Relaxed structures from a DFT study of interstitial H at the coincidence interface of tetragonal MoSi2(110) with Ta-terminated WC-type TaN(0001)

They can include metastable forms and reference structures, such as a clean host or a free molecule. Learned potentials proposed many of the starting structures, and made any amorphous part.

A slab (HMo24N27Si48Ta36), relaxed in r2SCAN with the first 30 atoms held:
136
Lattice="9.0347 0 0 4.4959 7.8367 0 0 0 35.28" pbc="T T F"
N 6.079 0.051 13.647
N 7.564 2.652 13.641
N 10.568 2.676 13.634
N 3.025 5.264 13.631
N 9.002 5.301 13.569
N 3.051 0.059 13.673
N 9.061 0.054 13.688
N 4.552 2.669 13.652
N 6.036 5.262 13.674
Ta 7.537 4.374 15.035
Ta 10.449 4.485 14.988
Ta 9.072 7.039 15.046
Ta 9.118 1.787 15.095
Ta 3.07 1.867 15.096
Ta 4.491 4.326 15.123
Ta 12.073 6.965 15.097
Ta 6.097 1.79 15.19
Ta 6.049 6.993 15.201
Si 8.618 5.545 17.257
Si 1.763 1.58 17.391
Si 4.114 2.877 17.381
Si 8.509 3.006 17.367
Si 4.082 5.661 17.393
Si 10.723 6.897 17.359
Mo 4.014 0.326 17.503
Mo 8.524 0.362 17.492
Mo 10.94 4.186 17.479
Mo 6.291 4.3 17.481
Si 6.278 1.62 17.712
Si 6.337 6.859 17.71
H 4.542 2.667 5.465
Ta 3.012 1.78 6.507
Ta 6.074 1.781 6.507
Ta 9.061 1.791 6.507
Ta 4.537 4.437 6.507
Ta 7.556 4.413 6.504
Ta 10.55 4.413 6.502
Ta 6.032 7.022 6.511
Ta 9.046 7.009 6.504
Ta 12.061 7.022 6.508
N 0.031 0.053 7.977
N 3.035 0.052 7.971
N 6.058 0.052 7.969
N 4.541 2.666 7.965
N 7.555 2.662 7.969
N 10.56 2.661 7.968
N 6.037 5.285 7.971
N 9.05 5.279 7.964
N 12.064 5.284 7.968
Ta 3.038 1.795 9.36
Ta 6.048 1.794 9.361
Ta 9.06 1.793 9.364
Ta 4.536 4.407 9.361
Ta 7.544 4.406 9.354
Ta 10.56 4.406 9.35
Ta 6.032 7.02 9.372
Ta 9.045 7.022 9.356
Ta 12.059 7.02 9.364
N 0.035 0.051 10.812
N 3.035 0.054 10.806
N 6.056 0.06 10.802
N 1.53 2.661 10.796
N 4.545 2.662 10.807
N 7.548 2.659 10.801
N 3.031 5.278 10.796
N 6.033 5.284 10.806
N 9.046 5.28 10.781
Ta 3.037 1.793 12.238
Ta 6.056 1.791 12.247
Ta 9.066 1.792 12.232
Ta 4.535 4.407 12.239
Ta 7.538 4.409 12.209
Ta 10.551 4.409 12.199
Ta 9.04 7.026 12.212
Ta 12.061 7.015 12.233
Ta 6.034 7.02 12.26
Si 0.653 0.995 19.723
Mo 2.922 2.288 19.728
Mo 7.447 2.315 19.733
Si 5.176 3.614 19.724
Si 9.712 3.608 19.679
Si 2.914 4.903 19.703
Si 7.435 4.912 19.716
Mo 5.153 6.217 19.747
Mo 9.692 6.207 19.703
Si 11.935 7.523 19.728
Si 5.151 0.975 19.791
Si 7.444 7.532 19.792
Mo 4.056 0.335 22.002
Mo 8.568 0.342 21.989
Si 1.801 1.658 21.99
Si 6.326 1.657 22.01
Si 4.032 2.949 21.991
Si 8.563 2.951 22.006
Mo 6.305 4.26 21.987
Mo 10.82 4.259 21.98
Si 4.043 5.567 22.013
Si 8.574 5.565 21.993
Si 6.278 6.862 22.012
Si 10.8 6.856 21.988
Mo 2.921 2.298 24.248
Mo 9.686 6.216 24.249
Si 0.657 0.988 24.262
Si 5.176 0.987 24.271
Mo 7.439 2.3 24.251
Si 5.184 3.61 24.262
Si 9.704 3.61 24.262
Si 2.902 4.903 24.263
Si 7.422 4.905 24.263
Mo 5.167 6.216 24.253
Si 7.431 7.526 24.271
Si 11.948 7.527 24.262
Mo 4.054 0.339 26.501
Mo 8.572 0.339 26.499
Si 1.809 1.655 26.545
Si 6.327 1.655 26.547
Si 4.03 2.942 26.546
Si 8.549 2.942 26.546
Mo 6.302 4.257 26.5
Mo 10.82 4.257 26.5
Si 4.056 5.573 26.546
Si 8.575 5.573 26.545
Si 6.278 6.859 26.548
Si 10.796 6.86 26.546
Mo 2.92 2.298 28.695
Mo 7.437 2.298 28.695
Mo 5.167 6.216 28.696
Mo 9.685 6.216 28.695
Si 0.636 0.975 28.78
Si 5.154 0.976 28.782
Si 5.204 3.621 28.78
Si 9.721 3.621 28.781
Si 2.884 4.894 28.781
Si 7.401 4.894 28.78
Si 7.452 7.539 28.782
Si 11.969 7.539 28.78

A slab (HMo24N27Si48Ta36), relaxed in r2SCAN with the first 30 atoms held:
136
Lattice="9.0347 0 0 4.4959 7.8367 0 0 0 35.28" pbc="T T F"
N 6.079 0.051 13.647
N 7.564 2.652 13.641
N 10.568 2.676 13.634
N 3.025 5.264 13.631
N 9.002 5.301 13.569
N 3.051 0.059 13.673
N 9.061 0.054 13.688
N 4.552 2.669 13.652
N 6.036 5.262 13.674
Ta 7.537 4.374 15.035
Ta 10.449 4.485 14.988
Ta 9.072 7.039 15.046
Ta 9.118 1.787 15.095
Ta 3.07 1.867 15.096
Ta 4.491 4.326 15.123
Ta 12.073 6.965 15.097
Ta 6.097 1.79 15.19
Ta 6.049 6.993 15.201
Si 8.618 5.545 17.257
Si 1.763 1.58 17.391
Si 4.114 2.877 17.381
Si 8.509 3.006 17.367
Si 4.082 5.661 17.393
Si 10.723 6.897 17.359
Mo 4.014 0.326 17.503
Mo 8.524 0.362 17.492
Mo 10.94 4.186 17.479
Mo 6.291 4.3 17.481
Si 6.278 1.62 17.712
Si 6.337 6.859 17.71
H 7.54 6.148 5.538
Ta 3.038 1.809 6.511
Ta 6.05 1.794 6.512
Ta 9.059 1.793 6.511
Ta 4.524 4.4 6.511
Ta 7.546 4.394 6.499
Ta 10.572 4.4 6.504
Ta 6.023 7.026 6.505
Ta 9.056 7.028 6.5
Ta 12.059 7.022 6.511
N 3.039 0.053 7.968
N 6.059 0.057 7.968
N 9.061 0.055 7.971
N 1.529 2.664 7.972
N 4.541 2.665 7.977
N 7.552 2.659 7.967
N 3.03 5.279 7.973
N 6.038 5.28 7.968
N 9.048 5.279 7.96
Ta 3.037 1.793 9.365
Ta 6.049 1.794 9.365
Ta 9.06 1.793 9.362
Ta 4.537 4.407 9.365
Ta 7.545 4.407 9.351
Ta 10.557 4.408 9.351
Ta 6.033 7.02 9.366
Ta 9.045 7.021 9.352
Ta 12.058 7.02 9.363
N 0.035 0.05 10.81
N 3.035 0.052 10.805
N 6.056 0.059 10.803
N 1.529 2.661 10.797
N 4.546 2.662 10.813
N 7.548 2.66 10.801
N 3.031 5.279 10.797
N 6.035 5.285 10.805
N 9.045 5.281 10.781
Ta 3.037 1.793 12.238
Ta 6.056 1.791 12.248
Ta 9.066 1.792 12.232
Ta 4.535 4.407 12.24
Ta 7.538 4.409 12.208
Ta 10.551 4.409 12.2
Ta 9.04 7.026 12.211
Ta 12.061 7.015 12.232
Ta 6.034 7.02 12.258
Si 0.651 0.994 19.723
Mo 2.921 2.288 19.727
Mo 7.446 2.315 19.733
Si 5.174 3.614 19.723
Si 9.711 3.608 19.678
Si 2.912 4.903 19.702
Si 7.434 4.912 19.716
Mo 5.152 6.216 19.747
Mo 9.69 6.207 19.702
Si 11.933 7.523 19.727
Si 5.149 0.975 19.79
Si 7.442 7.532 19.792
Mo 4.053 0.335 22.002
Mo 8.564 0.341 21.988
Si 1.797 1.657 21.99
Si 6.322 1.657 22.009
Si 4.029 2.949 21.991
Si 8.559 2.951 22.006
Mo 6.302 4.26 21.987
Mo 10.816 4.259 21.98
Si 4.04 5.567 22.012
Si 8.57 5.565 21.992
Si 6.275 6.862 22.012
Si 10.797 6.856 21.988
Mo 2.916 2.297 24.247
Mo 9.681 6.216 24.248
Si 0.651 0.987 24.262
Si 5.171 0.986 24.27
Mo 7.434 2.299 24.25
Si 5.179 3.609 24.261
Si 9.699 3.609 24.261
Si 2.897 4.903 24.262
Si 7.417 4.905 24.262
Mo 5.161 6.216 24.252
Si 7.426 7.525 24.27
Si 11.943 7.527 24.261
Mo 4.048 0.338 26.5
Mo 8.565 0.338 26.498
Si 1.802 1.655 26.544
Si 6.321 1.654 26.546
Si 4.024 2.941 26.545
Si 8.542 2.942 26.545
Mo 6.296 4.256 26.499
Mo 10.813 4.256 26.499
Si 4.049 5.572 26.545
Si 8.568 5.572 26.544
Si 6.271 6.859 26.547
Si 10.789 6.859 26.545
Mo 2.913 2.297 28.694
Mo 7.43 2.297 28.694
Mo 5.16 6.215 28.695
Mo 9.678 6.216 28.694
Si 0.629 0.974 28.779
Si 5.147 0.975 28.781
Si 5.197 3.62 28.779
Si 9.714 3.62 28.78
Si 2.877 4.893 28.78
Si 7.395 4.893 28.779
Si 7.445 7.538 28.782
Si 11.962 7.538 28.779

A slab (HMo24N27Si48Ta36), relaxed in r2SCAN with the first 30 atoms held:
136
Lattice="9.0347 0 0 4.4959 7.8367 0 0 0 35.28" pbc="T T F"
N 6.079 0.051 13.647
N 7.564 2.652 13.641
N 10.568 2.676 13.634
N 3.025 5.264 13.631
N 9.002 5.301 13.569
N 3.051 0.059 13.673
N 9.061 0.054 13.688
N 4.552 2.669 13.652
N 6.036 5.262 13.674
Ta 7.537 4.374 15.035
Ta 10.449 4.485 14.988
Ta 9.072 7.039 15.046
Ta 9.118 1.787 15.095
Ta 3.07 1.867 15.096
Ta 4.491 4.326 15.123
Ta 12.073 6.965 15.097
Ta 6.097 1.79 15.19
Ta 6.049 6.993 15.201
Si 8.618 5.545 17.257
Si 1.763 1.58 17.391
Si 4.114 2.877 17.381
Si 8.509 3.006 17.367
Si 4.082 5.661 17.393
Si 10.723 6.897 17.359
Mo 4.014 0.326 17.503
Mo 8.524 0.362 17.492
Mo 10.94 4.186 17.479
Mo 6.291 4.3 17.481
Si 6.278 1.62 17.712
Si 6.337 6.859 17.71
Ta 3.038 1.795 6.507
Ta 6.049 1.796 6.507
Ta 9.061 1.794 6.506
Ta 4.537 4.408 6.507
Ta 7.546 4.408 6.503
Ta 10.56 4.407 6.5
Ta 6.034 7.02 6.509
Ta 9.046 7.021 6.503
Ta 12.059 7.02 6.506
N 0.031 0.053 7.975
N 3.039 0.054 7.974
N 6.055 0.055 7.971
N 1.529 2.664 7.97
N 4.541 2.666 7.975
N 7.552 2.664 7.971
N 3.03 5.279 7.97
N 6.037 5.28 7.973
N 9.05 5.279 7.965
Ta 10.559 4.407 9.349
Ta 3.037 1.795 9.363
Ta 6.049 1.794 9.364
Ta 9.06 1.793 9.361
Ta 4.536 4.407 9.363
Ta 7.545 4.407 9.353
Ta 6.033 7.02 9.369
Ta 9.045 7.021 9.354
Ta 12.058 7.02 9.361
N 0.035 0.051 10.81
N 3.035 0.054 10.807
N 6.056 0.059 10.803
N 1.53 2.661 10.796
N 4.545 2.662 10.811
N 7.548 2.659 10.801
N 3.031 5.278 10.796
N 6.034 5.284 10.806
N 9.046 5.28 10.782
Ta 3.037 1.793 12.238
Ta 6.056 1.791 12.248
Ta 9.066 1.792 12.231
Ta 4.535 4.407 12.24
Ta 7.538 4.409 12.208
Ta 10.551 4.409 12.199
Ta 9.04 7.026 12.212
Ta 12.061 7.015 12.232
Ta 6.034 7.02 12.259
Si 0.653 0.995 19.723
Mo 2.923 2.288 19.727
Mo 7.447 2.315 19.733
Si 5.176 3.614 19.723
Si 9.713 3.608 19.68
Si 2.914 4.903 19.703
Si 7.435 4.912 19.715
Mo 5.154 6.217 19.747
Mo 9.692 6.207 19.698
Si 11.935 7.523 19.727
Si 5.151 0.975 19.791
Si 7.444 7.532 19.793
Mo 4.058 0.331 22.001
Mo 8.568 0.341 21.988
Si 1.802 1.657 21.991
Si 6.326 1.656 22.009
Si 4.031 2.947 21.992
Si 8.563 2.95 22.006
Mo 6.305 4.259 21.987
Mo 10.818 4.262 21.979
Si 4.044 5.566 22.012
Si 8.575 5.564 21.992
Si 6.279 6.861 22.012
Si 10.8 6.855 21.987
Mo 2.921 2.297 24.239
Si 0.656 0.987 24.261
Si 5.173 0.989 24.27
Mo 7.439 2.299 24.253
Si 5.184 3.609 24.261
Si 9.706 3.608 24.262
Si 2.902 4.9 24.263
Si 7.423 4.905 24.261
Mo 5.167 6.215 24.254
Mo 9.685 6.216 24.254
Si 7.43 7.529 24.271
Si 11.948 7.527 24.261
Mo 4.051 0.346 26.508
Mo 8.569 0.336 26.494
Si 1.8 1.649 26.541
Si 4.041 2.946 26.541
Si 8.55 2.941 26.549
Mo 10.825 4.249 26.507
Mo 6.307 4.259 26.494
Si 4.057 5.572 26.549
Si 8.574 5.571 26.539
Si 10.798 6.86 26.539
Si 6.328 1.655 26.55
Si 6.279 6.859 26.551
Mo 2.921 2.298 28.743
Mo 7.439 2.297 28.702
Mo 5.168 6.215 28.702
Mo 9.686 6.216 28.685
Si 0.641 0.977 28.774
Si 5.151 0.968 28.789
Si 5.2 3.617 28.774
Si 9.726 3.626 28.788
Si 2.877 4.893 28.788
Si 7.399 4.891 28.779
Si 7.46 7.539 28.79
Si 11.972 7.54 28.779
H 2.925 2.294 30.493
